Relaxed structures from a DFT study of Bi on Ir's site at the 1/2⟨110⟩ edge dislocation in Ir (Fm-3m)

They can include metastable forms and reference structures, such as a clean host or a free molecule. Learned potentials proposed many of the starting structures, and made any amorphous part.

The defect in the dipole's cell (BiIr743), relaxed in PBEsol with the first 502 atoms held:
744
Lattice="42.242 0 0 0.0701 26.5451 2.3458 0 0 9.383" pbc="T T T"
Ir 19.674 1.133 0.743
Ir 2.668 1.22 0.73
Ir 16.853 1.278 0.72
Ir 5.489 1.352 0.706
Ir 8.315 1.439 0.677
Ir 11.181 1.449 0.669
Ir 14.026 1.4 0.69
Ir 28.224 7.383 0.734
Ir 25.526 7.457 0.736
Ir 22.84 7.565 0.741
Ir 41.702 7.654 0.747
Ir 30.897 0.72 0.81
Ir 33.708 0.748 0.805
Ir 28.086 0.762 0.802
Ir 36.507 0.834 0.788
Ir 25.286 0.861 0.784
Ir 22.484 0.992 0.763
Ir 39.303 0.955 0.769
Ir 42.103 1.085 0.75
Ir 20.177 7.7 0.76
Ir 2.107 7.796 0.775
Ir 17.555 7.863 0.803
Ir 4.707 7.96 0.83
Ir 7.276 8.044 0.896
Ir 9.841 8.022 0.949
Ir 12.414 8.031 0.931
Ir 14.977 8.009 0.867
Ir 6.8 3.602 1.431
Ir 9.733 3.622 1.377
Ir 12.665 3.618 1.392
Ir 26.747 3.003 1.547
Ir 23.969 3.109 1.533
Ir 37.836 3.08 1.538
Ir 21.181 3.238 1.515
Ir 40.616 3.198 1.523
Ir 1.162 3.329 1.503
Ir 18.383 3.382 1.49
Ir 3.962 3.468 1.474
Ir 15.565 3.534 1.456
Ir 24.257 9.728 1.515
Ir 21.604 9.854 1.529
Ir 21.813 16.566 1.547
Ir 29.52 2.937 1.554
Ir 32.292 2.931 1.555
Ir 35.063 2.984 1.55
Ir 18.97 10.005 1.554
Ir 3.313 10.1 1.57
Ir 5.931 10.223 1.606
Ir 13.737 10.248 1.623
Ir 16.351 10.158 1.589
Ir 8.541 10.271 1.633
Ir 11.137 10.272 1.638
Ir 19.172 16.71 1.567
Ir 16.514 16.827 1.579
Ir 5.818 16.881 1.584
Ir 8.494 16.936 1.588
Ir 11.169 16.945 1.59
Ir 13.844 16.908 1.586
Ir 8.284 5.759 2.011
Ir 11.192 5.761 1.983
Ir 14.15 5.728 2.069
Ir 17.116 5.632 2.23
Ir 5.264 5.703 2.182
Ir 30.916 5.138 2.314
Ir 25.435 5.249 2.306
Ir 28.178 5.171 2.312
Ir 33.652 5.159 2.313
Ir 36.393 5.227 2.308
Ir 39.138 5.327 2.3
Ir 22.684 5.359 2.296
Ir 41.892 5.447 2.288
Ir 19.923 5.49 2.277
Ir 2.424 5.579 2.26
Ir 22.99 12.017 2.301
Ir 20.355 12.164 2.323
Ir 23.235 18.714 2.306
Ir 20.597 18.867 2.339
Ir 21.048 25.434 2.341
Ir 40.864 25.39 2.347
Ir 1.424 25.523 2.329
Ir 4.221 25.648 2.309
Ir 18.241 25.573 2.321
Ir 7.017 25.749 2.291
Ir 15.44 25.696 2.301
Ir 9.823 25.798 2.282
Ir 12.638 25.779 2.285
Ir 17.726 12.317 2.352
Ir 4.569 12.395 2.368
Ir 15.094 12.433 2.383
Ir 7.204 12.476 2.398
Ir 9.835 12.503 2.415
Ir 12.462 12.49 2.409
Ir 17.926 18.993 2.353
Ir 4.428 19.056 2.357
Ir 7.128 19.131 2.358
Ir 15.235 19.091 2.356
Ir 9.832 19.166 2.358
Ir 12.534 19.152 2.358
Ir 26.69 25.154 2.39
Ir 23.864 25.29 2.364
Ir 6.901 1.404 3.036
Ir 12.611 1.437 3.022
Ir 9.741 1.451 3.015
Ir 26.686 0.806 3.139
Ir 35.109 0.785 3.143
Ir 23.885 0.924 3.119
Ir 37.904 0.892 3.124
Ir 40.702 1.019 3.105
Ir 21.08 1.062 3.099
Ir 1.263 1.153 3.086
Ir 18.266 1.205 3.077
Ir 4.078 1.289 3.065
Ir 15.44 1.345 3.052
Ir 26.874 7.415 3.08
Ir 24.181 7.507 3.083
Ir 21.505 7.63 3.094
Ir 0.788 7.722 3.104
Ir 18.86 7.777 3.123
Ir 3.413 7.877 3.145
Ir 21.742 14.33 3.109
Ir 19.109 14.479 3.132
Ir 16.465 14.604 3.149
Ir 19.435 21.139 3.143
Ir 2.979 21.211 3.135
Ir 5.723 21.307 3.128
Ir 13.938 21.339 3.125
Ir 16.682 21.254 3.132
Ir 8.463 21.368 3.123
Ir 11.2 21.38 3.123
Ir 29.49 0.733 3.153
Ir 32.305 0.725 3.155
Ir 16.264 7.949 3.179
Ir 5.994 8.019 3.209
Ir 13.695 8.034 3.247
Ir 5.849 14.661 3.157
Ir 8.505 14.715 3.168
Ir 11.159 14.723 3.171
Ir 13.813 14.687 3.163
Ir 25.017 20.865 3.222
Ir 22.2 21.005 3.166
Ir 8.557 8.041 3.273
Ir 11.129 8.018 3.297
Ir 8.262 3.624 3.741
Ir 11.193 3.619 3.722
Ir 19.783 3.308 3.849
Ir 2.56 3.398 3.836
Ir 5.374 3.54 3.803
Ir 16.979 3.456 3.82
Ir 14.134 3.597 3.773
Ir 30.906 2.926 3.9
Ir 28.134 2.964 3.897
Ir 33.677 2.951 3.899
Ir 36.449 3.028 3.89
Ir 25.36 3.052 3.886
Ir 39.225 3.137 3.877
Ir 22.576 3.172 3.871
Ir 42.009 3.262 3.859
Ir 25.59 9.676 3.856
Ir 22.928 9.787 3.867
Ir 20.285 9.927 3.886
Ir 2.001 10.024 3.9
Ir 17.659 10.085 3.916
Ir 4.623 10.17 3.934
Ir 23.126 16.487 3.878
Ir 20.495 16.641 3.904
Ir 4.482 16.838 3.927
Ir 17.845 16.773 3.92
Ir 7.156 16.914 3.933
Ir 9.832 16.946 3.935
Ir 12.507 16.933 3.934
Ir 15.18 16.873 3.929
Ir 1.507 23.342 3.911
Ir 20.944 23.258 3.926
Ir 18.154 23.39 3.906
Ir 4.286 23.459 3.897
Ir 7.058 23.548 3.886
Ir 15.374 23.501 3.892
Ir 9.83 23.593 3.882
Ir 12.601 23.575 3.884
Ir 15.043 10.213 3.953
Ir 7.238 10.257 3.968
Ir 9.84 10.274 3.984
Ir 12.435 10.265 3.979
Ir 23.743 23.113 3.952
Ir 9.744 5.763 4.33
Ir 6.777 5.737 4.43
Ir 12.648 5.752 4.35
Ir 15.676 5.691 4.517
Ir 24.061 5.301 4.647
Ir 37.765 5.274 4.65
Ir 21.305 5.423 4.634
Ir 40.514 5.385 4.641
Ir 1.031 5.513 4.623
Ir 3.833 5.646 4.58
Ir 18.526 5.561 4.604
Ir 24.311 11.953 4.638
Ir 5.619 25.703 4.646
Ir 14.04 25.745 4.637
Ir 8.418 25.781 4.63
Ir 11.232 25.798 4.628
Ir 29.547 5.148 4.66
Ir 32.284 5.142 4.66
Ir 26.807 5.205 4.655
Ir 35.022 5.188 4.657
Ir 21.671 12.089 4.657
Ir 19.04 12.241 4.683
Ir 3.253 12.332 4.699
Ir 5.886 12.443 4.729
Ir 16.41 12.382 4.713
Ir 13.778 12.468 4.744
Ir 21.922 18.794 4.672
Ir 19.265 18.933 4.693
Ir 16.582 19.046 4.701
Ir 5.777 19.098 4.703
Ir 13.885 19.127 4.703
Ir 8.48 19.154 4.704
Ir 11.183 19.165 4.704
Ir 25.277 25.217 4.721
Ir 22.454 25.363 4.698
Ir 19.644 25.504 4.677
Ir 42.266 25.457 4.684
Ir 2.823 25.587 4.665
Ir 16.84 25.638 4.656
Ir 8.52 12.495 4.755
Ir 11.148 12.501 4.761
Ir 28.104 25.104 4.752
Ir 19.675 1.132 5.434
Ir 42.103 1.085 5.442
Ir 2.668 1.22 5.422
Ir 16.853 1.279 5.411
Ir 5.489 1.353 5.398
Ir 8.315 1.439 5.369
Ir 11.181 1.449 5.36
Ir 14.027 1.4 5.381
Ir 28.224 7.383 5.425
Ir 25.526 7.457 5.427
Ir 22.84 7.565 5.433
Ir 41.702 7.653 5.439
Ir 23.057 14.252 5.441
Ir 30.897 0.719 5.501
Ir 33.708 0.748 5.496
Ir 28.086 0.762 5.494
Ir 36.507 0.834 5.479
Ir 25.286 0.861 5.475
Ir 22.484 0.992 5.455
Ir 39.303 0.955 5.46
Ir 20.177 7.7 5.451
Ir 2.107 7.796 5.467
Ir 17.555 7.863 5.494
Ir 4.706 7.96 5.521
Ir 20.427 14.406 5.467
Ir 17.789 14.546 5.487
Ir 4.521 14.617 5.497
Ir 7.177 14.694 5.509
Ir 9.832 14.725 5.517
Ir 12.485 14.711 5.514
Ir 15.139 14.652 5.502
Ir 23.603 20.935 5.532
Ir 20.814 21.075 5.497
Ir 18.057 21.2 5.483
Ir 4.352 21.263 5.477
Ir 7.094 21.343 5.471
Ir 15.309 21.3 5.474
Ir 9.832 21.38 5.468
Ir 12.568 21.366 5.469
Ir 7.276 8.044 5.588
Ir 9.841 8.022 5.641
Ir 12.414 8.031 5.622
Ir 14.977 8.009 5.559
Ir 15.564 3.534 6.148
Ir 6.8 3.602 6.122
Ir 9.733 3.622 6.068
Ir 12.665 3.618 6.084
Ir 29.52 2.937 6.245
Ir 32.292 2.931 6.246
Ir 26.747 3.003 6.238
Ir 35.063 2.984 6.241
Ir 23.969 3.109 6.225
Ir 37.836 3.08 6.229
Ir 21.181 3.238 6.207
Ir 40.616 3.198 6.214
Ir 1.162 3.329 6.194
Ir 18.384 3.381 6.181
Ir 3.962 3.468 6.166
Ir 24.257 9.728 6.206
Ir 21.604 9.854 6.221
Ir 18.97 10.005 6.245
Ir 21.813 16.566 6.238
Ir 2.897 23.403 6.249
Ir 16.763 23.449 6.244
Ir 5.673 23.508 6.236
Ir 13.988 23.544 6.232
Ir 8.444 23.577 6.229
Ir 11.215 23.592 6.228
Ir 3.313 10.1 6.262
Ir 5.931 10.223 6.298
Ir 13.737 10.248 6.314
Ir 16.351 10.158 6.28
Ir 8.541 10.271 6.324
Ir 11.137 10.272 6.33
Ir 19.172 16.71 6.259
Ir 16.514 16.827 6.271
Ir 5.818 16.881 6.276
Ir 8.494 16.936 6.28
Ir 11.169 16.945 6.281
Ir 13.844 16.908 6.277
Ir 25.15 23.037 6.315
Ir 22.343 23.187 6.283
Ir 19.548 23.326 6.261
Ir 8.284 5.759 6.702
Ir 11.192 5.761 6.675
Ir 14.15 5.728 6.76
Ir 17.116 5.632 6.922
Ir 5.264 5.703 6.873
Ir 30.916 5.138 7.006
Ir 25.435 5.249 6.998
Ir 28.178 5.17 7.004
Ir 33.652 5.159 7.005
Ir 36.393 5.227 7
Ir 39.138 5.327 6.992
Ir 22.684 5.359 6.987
Ir 41.892 5.447 6.98
Ir 19.923 5.49 6.968
Ir 2.424 5.579 6.952
Ir 22.99 12.017 6.993
Ir 20.355 12.164 7.015
Ir 17.726 12.317 7.043
Ir 23.235 18.714 6.997
Ir 20.597 18.867 7.031
Ir 17.926 18.993 7.044
Ir 4.428 19.056 7.048
Ir 7.128 19.131 7.049
Ir 15.235 19.091 7.048
Ir 9.832 19.166 7.05
Ir 12.534 19.152 7.049
Ir 21.048 25.434 7.033
Ir 40.864 25.39 7.039
Ir 1.424 25.523 7.02
Ir 4.221 25.648 7.001
Ir 18.241 25.573 7.013
Ir 7.017 25.749 6.983
Ir 15.441 25.696 6.992
Ir 9.823 25.798 6.973
Ir 12.638 25.779 6.977
Ir 4.569 12.395 7.059
Ir 15.094 12.433 7.075
Ir 7.204 12.476 7.089
Ir 9.835 12.503 7.106
Ir 12.462 12.49 7.101
Ir 26.691 25.154 7.082
Ir 23.864 25.29 7.055
Ir 15.44 1.345 7.743
Ir 6.901 1.405 7.728
Ir 12.611 1.437 7.714
Ir 9.741 1.451 7.706
Ir 29.49 0.733 7.845
Ir 32.305 0.726 7.846
Ir 26.686 0.806 7.831
Ir 35.109 0.785 7.834
Ir 23.885 0.924 7.811
Ir 37.904 0.892 7.816
Ir 40.702 1.019 7.797
Ir 21.08 1.062 7.791
Ir 1.264 1.153 7.778
Ir 18.266 1.205 7.769
Ir 4.078 1.289 7.756
Ir 26.874 7.415 7.772
Ir 24.181 7.507 7.775
Ir 21.505 7.63 7.786
Ir 0.788 7.722 7.796
Ir 18.86 7.777 7.815
Ir 3.413 7.877 7.837
Ir 21.742 14.33 7.801
Ir 19.109 14.479 7.824
Ir 16.465 14.604 7.841
Ir 5.849 14.661 7.849
Ir 19.435 21.139 7.835
Ir 2.979 21.211 7.827
Ir 5.723 21.307 7.819
Ir 13.938 21.339 7.817
Ir 16.682 21.254 7.824
Ir 8.463 21.368 7.815
Ir 11.2 21.38 7.814
Ir 16.264 7.949 7.87
Ir 5.994 8.019 7.9
Ir 13.695 8.034 7.938
Ir 8.505 14.715 7.86
Ir 11.159 14.723 7.863
Ir 13.813 14.687 7.855
Ir 25.017 20.865 7.913
Ir 22.2 21.005 7.857
Ir 8.558 8.041 7.964
Ir 11.129 8.018 7.988
Ir 8.262 3.625 8.433
Ir 11.194 3.619 8.413
Ir 19.783 3.308 8.541
Ir 2.56 3.398 8.527
Ir 5.374 3.54 8.494
Ir 16.979 3.456 8.511
Ir 14.134 3.597 8.465
Ir 25.59 9.676 8.547
Ir 30.906 2.926 8.592
Ir 28.134 2.964 8.589
Ir 33.677 2.951 8.591
Ir 36.449 3.028 8.582
Ir 25.359 3.052 8.578
Ir 39.225 3.137 8.568
Ir 22.576 3.172 8.562
Ir 42.009 3.262 8.551
Ir 22.928 9.787 8.558
Ir 20.285 9.927 8.577
Ir 2.001 10.024 8.591
Ir 17.659 10.085 8.608
Ir 4.623 10.17 8.625
Ir 15.043 10.213 8.644
Ir 23.126 16.487 8.569
Ir 20.495 16.641 8.596
Ir 4.482 16.838 8.619
Ir 17.845 16.773 8.612
Ir 7.156 16.914 8.624
Ir 9.832 16.946 8.627
Ir 12.507 16.933 8.625
Ir 15.18 16.873 8.62
Ir 23.743 23.113 8.644
Ir 1.507 23.342 8.603
Ir 20.944 23.258 8.617
Ir 18.154 23.39 8.598
Ir 4.286 23.459 8.588
Ir 7.058 23.548 8.577
Ir 15.374 23.501 8.583
Ir 9.83 23.593 8.574
Ir 12.601 23.575 8.575
Ir 7.238 10.257 8.659
Ir 9.84 10.274 8.675
Ir 12.435 10.265 8.671
Ir 9.744 5.764 9.022
Ir 12.648 5.752 9.041
Ir 6.776 5.737 9.122
Ir 15.676 5.691 9.209
Ir 26.807 5.205 9.347
Ir 35.022 5.188 9.348
Ir 24.061 5.301 9.339
Ir 37.765 5.274 9.342
Ir 21.305 5.423 9.326
Ir 40.515 5.385 9.332
Ir 1.031 5.513 9.315
Ir 3.833 5.646 9.271
Ir 18.526 5.561 9.295
Ir 24.311 11.953 9.33
Ir 21.671 12.089 9.349
Ir 16.84 25.638 9.348
Ir 5.619 25.703 9.337
Ir 14.04 25.745 9.329
Ir 8.418 25.781 9.322
Ir 11.232 25.798 9.319
Ir 29.547 5.148 9.351
Ir 32.284 5.142 9.352
Ir 19.04 12.241 9.374
Ir 3.253 12.332 9.39
Ir 5.886 12.443 9.421
Ir 16.41 12.382 9.404
Ir 8.52 12.495 9.446
Ir 13.777 12.468 9.436
Ir 21.922 18.794 9.363
Ir 19.265 18.933 9.385
Ir 16.582 19.046 9.392
Ir 5.777 19.098 9.395
Ir 13.885 19.127 9.395
Ir 8.48 19.154 9.395
Ir 11.183 19.165 9.395
Ir 28.104 25.105 9.444
Ir 25.277 25.217 9.413
Ir 22.454 25.363 9.389
Ir 19.644 25.504 9.369
Ir 42.266 25.457 9.375
Ir 2.823 25.587 9.356
Ir 11.148 12.501 9.452
Ir 23.057 14.252 10.132
Ir 20.427 14.406 10.159
Ir 17.789 14.546 10.179
Ir 4.521 14.617 10.188
Ir 7.177 14.694 10.201
Ir 9.832 14.725 10.209
Ir 12.485 14.711 10.206
Ir 15.139 14.652 10.194
Ir 23.603 20.935 10.224
Ir 20.814 21.075 10.189
Ir 18.057 21.2 10.175
Ir 4.352 21.263 10.168
Ir 7.094 21.343 10.162
Ir 15.309 21.3 10.166
Ir 9.832 21.38 10.16
Ir 12.568 21.366 10.161
Ir 2.897 23.403 10.941
Ir 16.763 23.449 10.936
Ir 5.673 23.508 10.928
Ir 13.988 23.544 10.924
Ir 8.444 23.577 10.92
Ir 11.215 23.592 10.92
Ir 25.15 23.037 11.006
Ir 22.343 23.187 10.975
Ir 19.548 23.326 10.952
Ir 30.924 7.349 0.733
Ir 33.629 7.368 0.734
Ir 36.333 7.43 0.735
Ir 39.028 7.527 0.736
Ir 32.215 16.251 1.448
Ir 26.923 9.633 1.507
Ir 29.596 9.579 1.503
Ir 32.271 9.567 1.504
Ir 34.949 9.607 1.506
Ir 37.625 9.686 1.513
Ir 40.285 9.81 1.522
Ir 0.687 9.949 1.541
Ir 27.053 16.292 1.477
Ir 29.642 16.251 1.454
Bi 34.859 16.298 1.47
Ir 24.435 16.408 1.514
Ir 37.529 16.373 1.512
Ir 40.12 16.52 1.541
Ir 0.494 16.662 1.563
Ir 3.152 16.787 1.577
Ir 30.946 18.499 2.136
Ir 25.82 18.546 2.246
Ir 28.382 18.487 2.18
Ir 33.498 18.598 2.175
Ir 36.121 18.607 2.241
Ir 28.288 11.821 2.272
Ir 30.941 11.792 2.268
Ir 33.594 11.794 2.274
Ir 25.634 11.897 2.285
Ir 36.256 11.853 2.286
Ir 38.906 11.973 2.297
Ir 41.547 12.112 2.315
Ir 1.938 12.259 2.338
Ir 38.704 18.664 2.289
Ir 41.325 18.824 2.336
Ir 1.745 18.95 2.351
Ir 29.517 25.083 2.418
Ir 32.386 25.08 2.422
Ir 35.229 25.135 2.395
Ir 38.054 25.256 2.368
Ir 29.634 14.024 3.024
Ir 32.267 14.022 3.022
Ir 27.002 14.072 3.048
Ir 29.574 7.361 3.08
Ir 32.276 7.354 3.08
Ir 34.981 7.394 3.08
Ir 37.681 7.476 3.081
Ir 40.368 7.588 3.086
Ir 34.898 13.981 3.091
Ir 37.528 14.142 3.071
Ir 24.371 14.179 3.079
Ir 40.166 14.281 3.1
Ir 0.558 14.427 3.125
Ir 3.199 14.56 3.143
Ir 0.228 21.095 3.146
Ir 39.7 20.966 3.173
Ir 36.887 20.871 3.252
Ir 28.019 20.783 3.396
Ir 33.858 20.816 3.431
Ir 30.939 20.76 3.452
Ir 30.934 9.571 3.848
Ir 30.95 16.247 3.802
Ir 25.741 16.341 3.841
Ir 28.35 16.263 3.812
Ir 28.26 9.601 3.851
Ir 33.609 9.581 3.85
Ir 36.288 9.64 3.855
Ir 38.956 9.748 3.861
Ir 41.609 9.877 3.876
Ir 33.539 16.244 3.864
Ir 36.196 16.311 3.896
Ir 38.795 16.444 3.878
Ir 41.425 16.593 3.902
Ir 1.824 16.728 3.917
Ir 40.964 23.216 3.931
Ir 26.57 22.961 3.988
Ir 35.346 22.951 4
Ir 38.167 23.081 3.96
Ir 29.485 22.906 4.053
Ir 32.383 22.914 4.058
Ir 29.666 18.494 4.496
Ir 32.238 18.493 4.49
Ir 34.809 18.492 4.525
Ir 29.614 11.802 4.614
Ir 32.268 11.792 4.615
Ir 34.925 11.801 4.641
Ir 26.961 11.854 4.624
Ir 37.581 11.914 4.636
Ir 27.106 18.499 4.557
Ir 24.533 18.626 4.624
Ir 37.395 18.601 4.6
Ir 40.228 12.04 4.65
Ir 0.621 12.186 4.671
Ir 40.001 18.748 4.663
Ir 0.408 18.889 4.69
Ir 3.084 19.007 4.701
Ir 36.644 25.192 4.728
Ir 39.463 25.326 4.704
Ir 30.95 25.079 4.772
Ir 33.816 25.093 4.753
Ir 30.925 7.351 5.425
Ir 33.629 7.367 5.427
Ir 36.332 7.43 5.428
Ir 39.027 7.53 5.428
Ir 28.318 14.042 5.379
Ir 30.947 14.014 5.368
Ir 33.577 14.018 5.39
Ir 25.686 14.118 5.409
Ir 36.217 14.082 5.413
Ir 38.852 14.203 5.432
Ir 41.483 14.353 5.459
Ir 1.877 14.497 5.48
Ir 38.302 20.902 5.544
Ir 41.091 21.03 5.501
Ir 1.604 21.156 5.486
Ir 26.487 20.816 5.644
Ir 35.375 20.801 5.68
Ir 29.497 20.764 5.789
Ir 32.377 20.767 5.781
Ir 32.234 16.249 6.144
Ir 29.648 16.252 6.145
Ir 26.924 9.633 6.198
Ir 29.596 9.579 6.194
Ir 32.271 9.57 6.194
Ir 34.949 9.611 6.197
Ir 37.624 9.692 6.203
Ir 40.285 9.809 6.214
Ir 0.686 9.948 6.232
Ir 27.048 16.292 6.169
Ir 34.86 16.274 6.164
Ir 24.434 16.408 6.205
Ir 37.5 16.372 6.198
Ir 40.112 16.519 6.232
Ir 0.499 16.663 6.254
Ir 3.152 16.787 6.268
Ir 36.757 23.004 6.323
Ir 39.57 23.148 6.289
Ir 0.116 23.28 6.266
Ir 28.01 22.913 6.367
Ir 30.94 22.91 6.408
Ir 33.875 22.91 6.375
Ir 30.956 18.507 6.826
Ir 33.532 18.505 6.85
Ir 25.823 18.547 6.937
Ir 28.388 18.484 6.872
Ir 36.11 18.517 6.902
Ir 28.287 11.822 6.964
Ir 30.939 11.793 6.956
Ir 33.594 11.803 6.968
Ir 25.634 11.897 6.976
Ir 36.255 11.864 6.978
Ir 38.908 11.975 6.985
Ir 41.547 12.111 7.006
Ir 1.938 12.26 7.03
Ir 38.691 18.672 6.983
Ir 41.32 18.821 7.026
Ir 1.743 18.95 7.042
Ir 29.517 25.082 7.109
Ir 32.392 25.079 7.11
Ir 35.228 25.133 7.086
Ir 38.053 25.253 7.06
Ir 29.632 14.024 7.718
Ir 32.258 14.015 7.717
Ir 27.001 14.072 7.739
Ir 34.896 14.052 7.743
Ir 29.574 7.362 7.771
Ir 32.275 7.352 7.77
Ir 34.981 7.395 7.771
Ir 37.683 7.475 7.772
Ir 40.368 7.589 7.777
Ir 37.538 14.132 7.765
Ir 24.371 14.179 7.77
Ir 40.168 14.279 7.793
Ir 0.559 14.426 7.816
Ir 3.198 14.56 7.834
Ir 0.227 21.095 7.837
Ir 36.879 20.83 7.929
Ir 39.703 20.962 7.863
Ir 28.014 20.783 8.086
Ir 30.941 20.765 8.143
Ir 33.812 20.808 8.093
Ir 33.533 16.269 8.436
Ir 28.259 9.6 8.542
Ir 30.934 9.572 8.54
Ir 33.611 9.577 8.541
Ir 36.287 9.637 8.545
Ir 30.951 16.248 8.48
Ir 25.741 16.341 8.533
Ir 28.349 16.264 8.497
Ir 36.189 16.318 8.471
Ir 38.955 9.75 8.554
Ir 41.609 9.876 8.567
Ir 38.794 16.439 8.554
Ir 41.425 16.592 8.587
Ir 1.824 16.728 8.608
Ir 38.167 23.073 8.649
Ir 40.963 23.214 8.622
Ir 29.481 22.905 8.743
Ir 32.385 22.921 8.747
Ir 35.337 22.94 8.686
Ir 26.569 22.962 8.68
Ir 27.107 18.499 9.247
Ir 29.671 18.49 9.189
Ir 32.254 18.494 9.192
Ir 34.825 18.599 9.163
Ir 29.611 11.802 9.305
Ir 32.257 11.77 9.299
Ir 34.924 11.816 9.31
Ir 26.96 11.853 9.315
Ir 37.589 11.893 9.321
Ir 40.23 12.042 9.342
Ir 24.534 18.626 9.315
Ir 37.396 18.57 9.307
Ir 0.622 12.185 9.362
Ir 40.002 18.747 9.354
Ir 0.408 18.888 9.381
Ir 3.084 19.007 9.392
Ir 33.814 25.095 9.446
Ir 36.641 25.189 9.415
Ir 39.46 25.322 9.394
Ir 30.949 25.079 9.461
Ir 28.315 14.038 10.07
Ir 30.942 14.014 10.06
Ir 33.556 13.965 10.056
Ir 36.234 14.025 10.084
Ir 25.685 14.119 10.101
Ir 38.854 14.203 10.126
Ir 41.485 14.352 10.15
Ir 1.878 14.498 10.172
Ir 38.295 20.893 10.234
Ir 41.09 21.029 10.193
Ir 1.604 21.155 10.177
Ir 26.487 20.815 10.336
Ir 35.343 20.829 10.383
Ir 29.494 20.764 10.476
Ir 32.373 20.783 10.471
Ir 36.761 23.01 11.006
Ir 39.567 23.145 10.979
Ir 0.116 23.28 10.957
Ir 28.01 22.913 11.059
Ir 30.938 22.912 11.099
Ir 33.865 22.923 11.072
